Relaxed structures from a DFT study of one H2O molecule in amorphous Y2O3

They can include metastable forms, forms that only their symmetry keeps from distorting, and reference structures, such as a clean host or a free molecule. Many lattices were held, and may come from another functional. Learned potentials proposed many of the starting structures, and made any amorphous part.

A cell of the film (63 O and 42 Y atoms), relaxed in r2SCAN+rVV10:
105
Lattice="11.5932 -0.1569 -0.0326 -0.1569 11.7112 -0.0933 -0.0327 -0.0933 11.6303" pbc="T T T"
Y 3.547 4.791 0.202
O 8.422 5.633 0.221
O 4.154 0.882 0.367
O 6.288 10.754 0.542
Y 10.04 7.064 0.649
O 3.027 9.299 0.645
O 0.838 0.324 0.734
O 5.554 7.798 0.803
O 8.719 8.841 0.97
Y 10.518 1.736 1.098
Y 7.392 3.916 1.219
O 0.185 8.762 1.183
Y 2.441 1.927 1.498
O 2.514 6.447 1.524
O 6.659 1.866 1.875
Y 1.673 10.485 1.926
O 3.587 3.657 2.058
O 10.882 5.789 2.059
O 9.203 3.194 2.23
Y 3.918 8.011 2.21
Y 5.317 0.023 2.38
Y 7.028 8.433 2.392
Y 9.987 10.021 2.574
O 0.478 2.601 2.651
O 9.746 0.499 2.88
Y 0.766 7.255 2.885
O 3.213 0.288 3.027
O 5.296 9.513 3.339
Y 10.777 4.194 3.496
O 0.286 10.895 3.519
O 7.416 6.752 3.646
Y 3.108 4.899 3.695
O 2.268 8.827 3.668
Y 8.005 1.88 3.811
O 8.274 9.541 3.789
O 4.382 6.668 3.898
O 10.765 8.25 3.861
O 6.192 0.505 4.276
Y 11.469 1.029 4.335
O 1.145 5.567 4.324
O 7.4 3.725 4.823
O 10.012 2.577 5.032
Y 6.102 5.538 5.076
Y 9.027 7.475 5.097
Y 6.704 10.371 5.14
O 10.191 5.512 5.192
Y 3.557 0.247 5.349
O 4.27 4.219 5.307
Y 3.845 8.342 5.405
Y 0.485 9.546 5.351
O 1.769 1.717 5.575
O 10.819 11.156 5.94
O 4.759 10.238 6.238
Y 8.949 4.138 6.384
Y 0.47 6.199 6.407
O 1.97 10.773 6.426
O 7.764 6.038 6.475
O 7.928 8.936 6.521
O 5.062 7.065 6.664
O 2.096 7.951 6.663
O 10.793 8.043 6.682
O 7.689 0.025 6.759
Y 3.116 3.232 6.874
O 4.2 1.299 7.095
Y 9.229 10.587 7.333
Y 0.851 0.733 7.447
O 1.925 5.065 7.489
Y 6.917 7.508 7.882
Y 5.823 0.144 8.034
O 10.776 5.176 8.116
Y 2.498 9.682 8.349
O 8.282 3.443 8.444
Y 3.679 6.203 8.378
O 1.702 2.43 8.47
O 10.617 0.359 8.646
O 4.142 4.009 8.635
Y 10.521 7.614 8.833
O 5.819 6.013 9.121
O 1.546 11.53 9.169
O 4.192 10.882 9.276
Y 6.138 3.808 9.367
O 8.538 6.79 9.417
O 9.637 9.557 9.358
Y 0.989 4.17 9.497
Y 9.107 1.593 9.598
O 5.395 1.779 9.559
O 3.432 8.115 9.625
O 0.719 8.973 9.611
O 7.483 0.038 9.657
Y 3.242 1.356 9.845
Y 9.443 4.763 9.909
O 6.558 8.718 9.877
O 2.377 5.717 10.258
Y 11.375 10.823 10.287
O 10.668 2.999 10.535
O 11.191 6.336 10.602
Y 8.061 10.076 10.823
Y 6.725 6.686 10.927
Y 4.721 9.482 10.858
O 7.729 2.768 11.011
Y 1.667 7.625 11.088
O 2.31 2.97 11.181
O 9.677 0.097 11.372
Y 6.301 1.045 11.374
O 5.686 4.638 11.501

A cell of the film with one added H2O (2 H, 64 O and 42 Y atoms), relaxed in r2SCAN+rVV10:
108
Lattice="11.5932 -0.1569 -0.0326 -0.1569 11.7112 -0.0933 -0.0327 -0.0933 11.6303" pbc="T T T"
Y 3.574 4.775 0.179
O 8.422 5.652 0.251
O 4.14 0.883 0.369
O 6.279 10.764 0.528
O 3.036 9.304 0.632
O 0.841 0.328 0.739
Y 10.046 7.079 0.654
O 5.57 7.793 0.79
O 8.726 8.853 0.985
Y 10.534 1.747 1.084
Y 7.378 3.915 1.185
O 0.195 8.773 1.181
Y 2.447 1.928 1.495
O 2.534 6.439 1.539
O 6.662 1.87 1.87
Y 1.682 10.491 1.921
O 3.606 3.652 2.048
O 10.896 5.8 2.057
O 9.195 3.206 2.236
Y 3.933 8.017 2.193
Y 5.331 0.021 2.381
Y 7.04 8.389 2.394
Y 9.987 10.022 2.579
O 0.479 2.605 2.652
O 9.736 0.498 2.884
Y 0.783 7.263 2.881
O 3.224 0.291 3.036
O 5.317 9.506 3.321
Y 10.792 4.202 3.489
O 0.294 10.902 3.516
Y 3.117 4.919 3.662
O 7.42 6.704 3.657
O 2.285 8.84 3.653
Y 8.036 1.868 3.775
O 8.281 9.504 3.792
O 4.406 6.678 3.893
O 10.778 8.245 3.865
O 6.244 0.507 4.266
Y 11.458 1.032 4.334
O 1.159 5.574 4.324
O 7.342 3.64 4.939
O 10.013 2.597 5.022
Y 6.085 5.546 5.107
Y 9.026 7.467 5.093
Y 6.707 10.355 5.136
O 10.205 5.516 5.192
Y 3.505 0.244 5.338
O 4.225 4.234 5.318
Y 3.847 8.349 5.392
Y 0.481 9.552 5.351
O 1.729 1.734 5.579
O 10.805 11.159 5.931
H 6.623 2.985 6.128
O 4.734 10.264 6.2
Y 9.012 4.152 6.431
Y 0.47 6.241 6.398
O 1.946 10.794 6.432
O 7.774 6.016 6.483
O 7.918 8.899 6.508
O 2.071 7.991 6.618
O 5.062 7.068 6.66
O 10.769 8.076 6.692
O 7.705 -0.052 6.774
H 5.336 2.292 6.87
Y 2.996 3.284 6.87
O 6.234 2.718 7.048
O 4.13 1.334 7.079
Y 9.243 10.53 7.335
Y 0.82 0.731 7.456
O 1.909 5.118 7.502
Y 6.929 7.495 7.887
Y 5.862 0.185 8.03
O 10.79 5.218 8.121
Y 2.506 9.699 8.34
Y 3.688 6.192 8.403
O 1.621 2.455 8.462
O 8.463 3.45 8.488
O 10.611 0.316 8.658
O 4.038 3.974 8.704
Y 10.525 7.593 8.844
O 5.828 5.96 9.076
Y 6.146 3.744 9.191
O 4.211 10.885 9.239
O 1.548 11.541 9.173
O 8.54 6.768 9.429
O 9.633 9.531 9.382
Y 0.986 4.2 9.529
Y 9.133 1.587 9.609
O 5.364 1.766 9.577
O 3.44 8.118 9.607
O 0.728 8.97 9.603
O 7.482 0.047 9.663
Y 3.225 1.398 9.829
O 6.561 8.699 9.871
Y 9.46 4.756 9.96
O 2.386 5.737 10.277
Y 11.379 10.807 10.298
O 10.685 2.985 10.603
O 11.211 6.33 10.62
Y 4.73 9.492 10.836
Y 8.055 10.074 10.831
Y 6.71 6.642 10.908
O 7.725 2.772 10.984
Y 1.677 7.637 11.088
O 2.29 2.976 11.184
O 9.684 0.084 11.389
Y 6.29 1.057 11.369
O 5.695 4.641 11.486

A cell of the film with one added H2O (2 H, 64 O and 42 Y atoms), relaxed in r2SCAN+rVV10:
108
Lattice="11.5932 -0.1569 -0.0326 -0.1569 11.7112 -0.0933 -0.0327 -0.0933 11.6303" pbc="T T T"
Y 3.551 4.792 0.191
O 8.416 5.667 0.215
O 4.169 0.894 0.374
Y 10.04 7.072 0.648
O 3.007 9.278 0.648
O 6.273 10.782 0.579
O 0.845 0.337 0.732
O 5.555 7.812 0.816
Y 10.606 1.766 1.034
O 8.721 8.858 0.973
Y 7.397 3.948 1.199
O 0.169 8.77 1.185
Y 2.492 1.918 1.497
O 2.54 6.438 1.558
O 6.66 1.935 1.842
Y 1.667 10.488 1.916
O 10.914 5.798 2.038
O 9.272 3.235 2.148
O 3.604 3.675 2.054
Y 3.927 8.044 2.231
Y 5.359 0.082 2.428
Y 7.038 8.441 2.394
Y 9.994 10.018 2.573
O 0.531 2.616 2.651
O 9.822 0.512 2.81
Y 0.773 7.279 2.883
O 3.202 0.198 3.003
O 5.316 9.519 3.358
Y 10.836 4.209 3.472
O 0.294 10.88 3.539
Y 3.102 4.956 3.642
O 7.425 6.732 3.623
Y 8.187 1.917 3.686
O 2.268 8.824 3.7
O 8.321 9.471 3.811
O 4.39 6.693 3.91
O 10.771 8.23 3.859
O 6.703 0.379 4.104
Y 11.483 1.025 4.314
O 1.153 5.582 4.319
H 5.703 1.547 4.623
O 4.772 1.899 4.58
H 4.726 2.905 4.813
O 7.369 3.697 4.814
O 10.032 2.587 4.98
Y 6.121 5.57 5.058
Y 9.038 7.458 5.086
O 10.198 5.491 5.181
Y 6.749 10.315 5.164
O 4.273 4.228 5.281
Y 3.394 0.225 5.382
Y 3.835 8.364 5.421
Y 0.43 9.543 5.366
O 1.697 1.712 5.592
O 10.765 11.163 5.941
O 4.729 10.317 6.175
Y 8.931 4.118 6.349
Y 0.464 6.188 6.413
O 7.768 6.028 6.463
O 7.963 8.908 6.533
O 1.867 10.718 6.49
O 5.089 7.095 6.647
O 2.148 7.899 6.736
O 10.804 8.01 6.688
O 7.619 -0.022 6.837
Y 3.059 3.215 6.889
O 3.918 1.185 7.323
Y 9.197 10.592 7.369
Y 0.81 0.729 7.479
O 1.915 5.047 7.483
Y 6.93 7.498 7.889
Y 5.752 0.134 8.055
O 10.778 5.181 8.13
O 8.278 3.442 8.414
Y 3.66 6.229 8.351
Y 2.467 9.676 8.391
O 1.628 2.459 8.476
O 4.163 4.023 8.555
O 10.586 0.351 8.665
Y 10.511 7.602 8.841
O 5.796 6.033 9.117
O 1.511 11.531 9.202
Y 6.138 3.827 9.343
O 4.172 10.862 9.311
O 8.525 6.772 9.404
O 9.616 9.544 9.381
O 5.392 1.806 9.548
Y 0.954 4.194 9.512
Y 9.074 1.594 9.599
O 0.701 8.961 9.634
O 7.452 0.046 9.682
O 3.428 8.112 9.65
Y 3.223 1.364 9.785
Y 9.418 4.755 9.908
O 6.556 8.73 9.889
O 2.38 5.717 10.249
Y 11.352 10.81 10.308
O 10.657 2.997 10.543
O 11.185 6.322 10.605
Y 8.042 10.101 10.845
Y 6.708 6.7 10.925
Y 4.716 9.489 10.89
O 7.719 2.818 10.975
Y 1.669 7.616 11.094
O 2.313 2.973 11.178
O 9.673 0.121 11.368
Y 6.279 1.078 11.377
O 5.683 4.656 11.486

A cell of the film (63 O and 42 Y atoms), relaxed in r2SCAN+rVV10:
105
Lattice="11.6058 -0.071 -0.1153 -0.0698 11.7476 0.0188 -0.1129 0.0181 11.4918" pbc="T T T"
O 7.756 8.782 0.047
O 4.134 9.552 0.015
O 3.978 0.797 0.094
O 5.122 6.988 0.143
Y 9.23 7.054 0.103
O 7.347 2.755 0.347
O 10.016 11.464 0.292
O 1.269 2.323 0.404
O 6.986 11.568 0.376
Y 3 7.704 0.495
Y 11.44 9.839 0.88
Y 8.724 1.189 1.16
Y 11.309 3.438 1.374
O 10.231 5.367 1.354
Y 5.093 10.948 1.496
Y 2.11 0.727 1.702
O 1.342 8.444 1.746
Y 7.985 4.492 1.809
Y 3.502 4.34 1.984
O 10.149 8.354 1.977
O 5.758 4.649 2.205
O 7.935 6.791 2.239
Y 5.781 6.997 2.197
O 3.556 6.596 2.315
Y 8.256 9.455 2.311
O 6.03 9.167 2.443
O 9.346 2.863 2.496
O 1.236 4.76 2.581
Y 0.032 6.721 2.693
O 0.496 11.147 2.894
O 3.321 11.133 2.906
O 3.104 2.282 2.962
O 8.892 11.617 3.086
O 0.106 2.356 3.527
O 5.895 11.704 3.489
Y 1.905 9.568 3.721
Y 10.869 0.443 4.152
O 8.01 4.538 4.171
O 3.644 4.587 4.284
O 1.366 7.395 4.319
Y 4.159 0.902 4.5
Y 1.808 3.443 4.455
O 10.468 6.163 4.542
O 5.83 6.678 4.534
Y 8.306 6.74 4.464
O 8.072 8.989 4.516
Y 7.549 0.891 4.575
Y 10.03 3.696 4.558
Y 5.836 4.29 4.558
Y 3.441 6.719 4.574
O 3.752 8.879 4.636
Y 5.755 9.662 4.623
O 9.333 1.838 5.325
O 5.857 2.167 5.34
O 2.931 2.125 5.914
O 1.234 9.651 5.897
Y 0.097 7.535 6.048
O 4.474 11.137 6.073
O 0.235 3.735 6.166
O 11.443 0.522 6.312
O 7.712 11.375 6.359
O 5.459 4.696 6.624
O 8.056 6.946 6.635
O 5.95 8.957 6.649
O 3.495 7.101 6.786
Y 8.311 9.069 6.856
Y 3.338 9.302 6.914
Y 5.903 6.757 6.988
Y 1.298 2.056 7.313
O 10.524 8.72 7.36
Y 9.149 1.105 7.495
Y 4.852 2.838 7.458
O 0.75 6.33 7.715
Y 0.212 10.609 7.73
Y 5.92 11.113 7.82
O 9.3 3.188 8.099
Y 11.044 4.489 8.168
O 3.049 3.732 8.372
Y 2.886 5.947 8.52
O 1.698 9.366 8.743
O 4.545 1.011 8.847
O 7.328 9.489 8.814
O 4.469 9.829 8.827
O 1.553 0.541 8.903
O 10.163 11.5 8.868
O 7.515 0.634 9.1
O 5.099 6.585 9.058
O 0.539 2.981 9.224
O 6.202 3.393 9.325
Y 0.048 7.687 9.42
O 10.244 5.858 9.714
Y 8.427 3.683 10.04
Y 2.934 10.945 9.998
Y 5.714 8.551 10.217
Y 2.654 2.58 10.252
O 1.904 6.805 10.3
Y 8.559 10.501 10.283
Y 11.403 0.986 10.359
Y 5.965 1.454 10.522
O 10.384 8.784 10.635
Y 5.53 5.088 10.652
O 9.923 2.484 11.211
O 7.645 5.439 11.151
O 3.707 4.095 11.312
O 1.164 11.251 11.47

A cell of the film with one added H2O (2 H, 64 O and 42 Y atoms), relaxed in r2SCAN+rVV10:
108
Lattice="11.6058 -0.071 -0.1153 -0.0698 11.7476 0.0188 -0.1129 0.0181 11.4918" pbc="T T T"
O 7.752 8.769 0.048
O 4.121 9.556 0.006
O 3.985 0.807 0.1
O 5.141 6.988 0.128
Y 9.214 7.036 0.125
O 7.36 2.722 0.34
O 10.025 11.465 0.274
O 1.298 2.345 0.406
O 6.997 11.535 0.387
Y 3.003 7.689 0.482
Y 11.443 9.842 0.871
Y 8.74 1.184 1.145
Y 11.319 3.441 1.381
O 10.235 5.36 1.378
Y 5.09 10.94 1.494
Y 2.115 0.735 1.692
O 1.354 8.448 1.737
Y 7.971 4.455 1.82
Y 3.538 4.323 1.985
O 10.15 8.361 1.98
Y 5.797 6.973 2.175
O 5.766 4.621 2.281
O 3.572 6.574 2.297
O 7.945 6.788 2.253
Y 8.248 9.463 2.297
O 6.018 9.148 2.436
O 9.346 2.839 2.512
O 1.258 4.767 2.599
Y 0.036 6.725 2.688
O 3.319 11.135 2.899
O 0.494 11.156 2.884
O 3.108 2.287 2.97
O 8.892 11.61 3.08
O 0.115 2.364 3.535
O 5.892 11.693 3.486
Y 1.898 9.579 3.714
Y 10.865 0.45 4.141
O 8.028 4.54 4.201
O 3.665 4.585 4.344
O 1.357 7.411 4.311
Y 8.317 6.745 4.444
Y 4.156 0.898 4.494
Y 1.817 3.453 4.462
O 10.471 6.169 4.541
Y 3.427 6.726 4.534
O 8.063 8.989 4.506
Y 7.55 0.901 4.554
Y 10.043 3.695 4.562
Y 5.859 4.293 4.589
O 5.822 6.672 4.558
O 3.746 8.883 4.625
Y 5.75 9.663 4.607
O 9.329 1.839 5.328
O 5.846 2.154 5.332
O 2.93 2.116 5.929
O 1.234 9.655 5.892
Y 0.088 7.545 6.042
O 4.456 11.132 6.067
O 0.239 3.74 6.178
O 11.436 0.516 6.301
O 7.696 11.368 6.331
O 8.091 6.971 6.628
O 5.951 8.968 6.637
O 5.674 4.642 6.717
O 3.486 7.08 6.749
Y 8.315 9.111 6.832
Y 3.323 9.302 6.902
Y 5.846 6.802 6.989
Y 1.282 2.049 7.309
O 10.509 8.732 7.348
Y 4.814 2.797 7.449
Y 9.146 1.074 7.491
O 0.716 6.342 7.714
Y 0.213 10.61 7.727
H 7.017 4.766 7.84
H 8.062 5.976 7.812
Y 5.91 11.11 7.806
O 9.391 3.097 8.156
Y 11.064 4.477 8.205
O 3.081 3.779 8.367
O 7.556 5.35 8.444
Y 2.833 5.982 8.522
O 1.698 9.355 8.732
O 4.511 0.997 8.845
O 7.327 9.47 8.8
O 4.459 9.842 8.814
O 1.53 0.529 8.884
O 10.166 11.487 8.866
O 4.963 6.683 9.037
O 7.5 0.594 9.085
O 0.61 3.004 9.241
O 6.138 3.309 9.34
Y 0.015 7.696 9.424
O 10.242 5.862 9.732
Y 8.406 3.717 10.027
Y 2.927 10.96 9.986
Y 5.697 8.581 10.22
Y 2.69 2.624 10.26
O 1.851 6.811 10.315
Y 8.565 10.479 10.278
Y 11.408 1.007 10.351
Y 5.967 1.427 10.524
Y 5.549 5.139 10.519
O 10.364 8.789 10.64
O 9.946 2.503 11.221
O 3.738 4.164 11.303
O 7.611 5.42 11.258
O 1.164 11.267 11.463

A cell of the film with one added H2O (2 H, 64 O and 42 Y atoms), relaxed in r2SCAN+rVV10:
108
Lattice="11.6058 -0.071 -0.1153 -0.0698 11.7476 0.0188 -0.1129 0.0181 11.4918" pbc="T T T"
O 7.772 8.782 0.033
O 4.148 9.583 0.005
O 3.985 0.84 0.08
O 0.556 5.493 0.227
O 5.143 7.02 0.155
Y 9.201 7.062 0.176
O 10.03 11.462 0.273
O 1.272 2.32 0.408
O 7.334 2.723 0.358
O 6.988 11.545 0.365
Y 3.03 7.746 0.486
Y 11.442 9.831 0.875
Y 8.733 1.169 1.158
Y 11.329 3.483 1.354
Y 5.087 10.97 1.5
O 10.059 5.317 1.571
Y 2.06 0.739 1.744
O 1.367 8.466 1.722
Y 7.961 4.451 1.827
Y 3.472 4.338 2.008
O 10.149 8.335 1.96
O 5.716 4.651 2.207
O 7.884 6.835 2.237
Y 5.75 6.998 2.228
O 3.509 6.589 2.302
Y 8.243 9.445 2.309
O 6.012 9.177 2.437
O 9.314 2.796 2.525
Y 0.09 6.675 2.618
O 1.205 4.714 2.773
O 0.479 11.116 2.897
O 3.314 11.142 2.904
O 3.126 2.274 2.968
O 8.887 11.588 3.078
O 0.15 2.283 3.468
O 5.904 11.712 3.488
Y 1.906 9.565 3.713
Y 10.86 0.437 4.142
O 8.001 4.533 4.171
O 3.638 4.575 4.31
O 1.348 7.412 4.289
Y 8.327 6.732 4.442
Y 4.176 0.898 4.5
Y 1.805 3.395 4.477
Y 10.045 3.718 4.496
O 5.816 6.662 4.547
O 8.073 8.98 4.512
Y 7.569 0.919 4.553
Y 5.822 4.291 4.576
O 10.47 6.158 4.561
Y 3.409 6.707 4.569
O 3.76 8.865 4.622
Y 5.759 9.667 4.619
O 9.35 1.861 5.319
O 5.87 2.165 5.349
O 2.97 2.096 5.946
O 1.249 9.652 5.896
Y 0.086 7.531 6.019
O 4.486 11.119 6.062
O 0.23 3.715 6.17
O 11.463 0.542 6.296
O 7.729 11.387 6.342
O 8.077 6.945 6.626
O 5.968 8.954 6.642
O 5.443 4.69 6.651
O 3.503 7.104 6.77
Y 8.319 9.072 6.839
Y 3.344 9.305 6.902
Y 5.922 6.755 6.975
Y 1.324 2.062 7.331
O 10.543 8.726 7.368
Y 9.158 1.122 7.478
Y 4.848 2.81 7.458
O 0.742 6.336 7.708
Y 0.218 10.639 7.704
Y 5.932 11.11 7.807
O 9.271 3.211 8.102
Y 11.034 4.476 8.118
O 3.033 3.698 8.363
Y 2.927 5.918 8.465
O 4.564 0.97 8.83
O 1.682 9.394 8.753
O 7.338 9.497 8.801
O 4.467 9.825 8.814
O 1.549 0.552 8.909
O 10.172 11.509 8.852
O 7.532 0.652 9.091
O 5.12 6.583 9.056
O 0.518 3 9.215
O 6.149 3.384 9.365
Y 0.095 7.777 9.371
O 10.345 5.808 9.817
Y 2.948 10.974 9.993
Y 8.391 3.639 10.052
O 2.009 6.868 10.213
Y 5.725 8.562 10.207
Y 2.649 2.614 10.288
Y 8.572 10.501 10.269
Y 11.408 0.99 10.363
Y 5.961 1.429 10.52
O 10.392 8.76 10.629
Y 5.517 5.107 10.676
H 11.262 5.532 10.86
O 9.922 2.494 11.219
O 7.655 5.417 11.15
H 1.227 5.78 11.157
O 3.619 4.211 11.307
O 1.174 11.259 11.48

A cell of the film with one added H2O (2 H, 64 O and 42 Y atoms), relaxed in r2SCAN+rVV10:
108
Lattice="11.6058 -0.071 -0.1153 -0.0698 11.7476 0.0188 -0.1129 0.0181 11.4918" pbc="T T T"
O 4.161 9.549 0.015
O 3.964 0.739 0.114
O 5.093 6.952 0.133
Y 9.218 7.067 0.107
O 7.732 8.794 0.056
O 7.378 2.779 0.347
O 10.014 11.446 0.295
O 1.221 2.133 0.4
O 6.987 11.604 0.389
Y 3.006 7.752 0.514
Y 11.424 9.811 0.892
Y 8.752 1.212 1.158
Y 11.388 3.474 1.303
O 10.235 5.385 1.333
Y 5.107 10.955 1.5
Y 2.107 0.659 1.72
Y 7.999 4.499 1.802
O 1.331 8.418 1.758
Y 3.547 4.319 1.988
O 10.131 8.346 1.993
O 7.933 6.79 2.237
Y 5.786 6.99 2.19
O 5.779 4.655 2.255
O 3.551 6.587 2.301
Y 8.253 9.47 2.321
O 9.385 2.893 2.462
O 6.03 9.162 2.45
O 1.223 4.755 2.667
Y 0.026 6.708 2.705
O 0.494 11.105 2.902
O 3.344 11.1 2.936
O 3.105 2.255 2.951
O 8.901 11.626 3.087
O 0.131 2.307 3.5
O 5.901 11.709 3.501
Y 1.913 9.55 3.726
Y 10.888 0.43 4.16
O 8.03 4.536 4.172
O 3.664 4.56 4.264
O 1.375 7.395 4.322
Y 1.81 3.416 4.438
Y 4.167 0.908 4.518
Y 10.049 3.682 4.493
O 5.838 6.675 4.536
Y 8.308 6.743 4.463
O 8.072 8.996 4.523
Y 7.559 0.887 4.583
Y 5.854 4.288 4.573
O 10.467 6.179 4.557
Y 3.44 6.695 4.562
O 3.758 8.857 4.643
Y 5.747 9.662 4.623
O 9.351 1.835 5.308
O 5.87 2.165 5.367
O 1.226 9.672 5.885
O 2.945 2.14 5.953
Y 0.099 7.575 6.028
O 0.233 3.751 6.13
O 4.472 11.137 6.082
O 11.475 0.566 6.326
O 7.716 11.382 6.375
O 5.394 4.713 6.628
O 8.064 6.946 6.64
O 5.953 8.96 6.651
O 3.493 7.11 6.765
Y 8.304 9.079 6.864
Y 3.341 9.312 6.91
Y 5.905 6.763 6.978
Y 1.295 2.118 7.348
O 10.529 8.747 7.363
Y 9.134 1.12 7.5
Y 4.845 2.844 7.479
O 0.744 6.358 7.69
Y 0.217 10.644 7.719
Y 5.917 11.13 7.841
O 9.22 3.221 8.039
Y 10.919 4.561 8.003
O 3.045 3.756 8.451
Y 2.878 5.969 8.466
O 1.698 9.39 8.719
O 7.318 9.489 8.821
O 4.466 9.829 8.828
O 4.545 1.018 8.869
O 10.142 11.484 8.851
O 1.545 0.614 8.957
O 5.071 6.594 9.04
O 7.502 0.645 9.122
O 0.409 3.081 9.185
O 6.247 3.4 9.291
Y -0.002 7.733 9.376
O 10.224 5.889 9.632
Y 8.452 3.687 10.031
Y 2.943 10.961 10.008
Y 5.705 8.54 10.212
Y 2.638 2.593 10.331
O 1.889 6.839 10.3
Y 8.515 10.531 10.293
Y 11.387 0.927 10.375
H 0.652 4.1 10.383
Y 5.929 1.515 10.565
Y 5.555 5.073 10.612
O 10.363 8.773 10.641
H 1.327 5.523 10.848
O 7.646 5.451 11.131
O 9.939 2.472 11.182
O 1.117 4.574 11.155
O 4 3.798 11.408
O 1.18 11.142 11.467
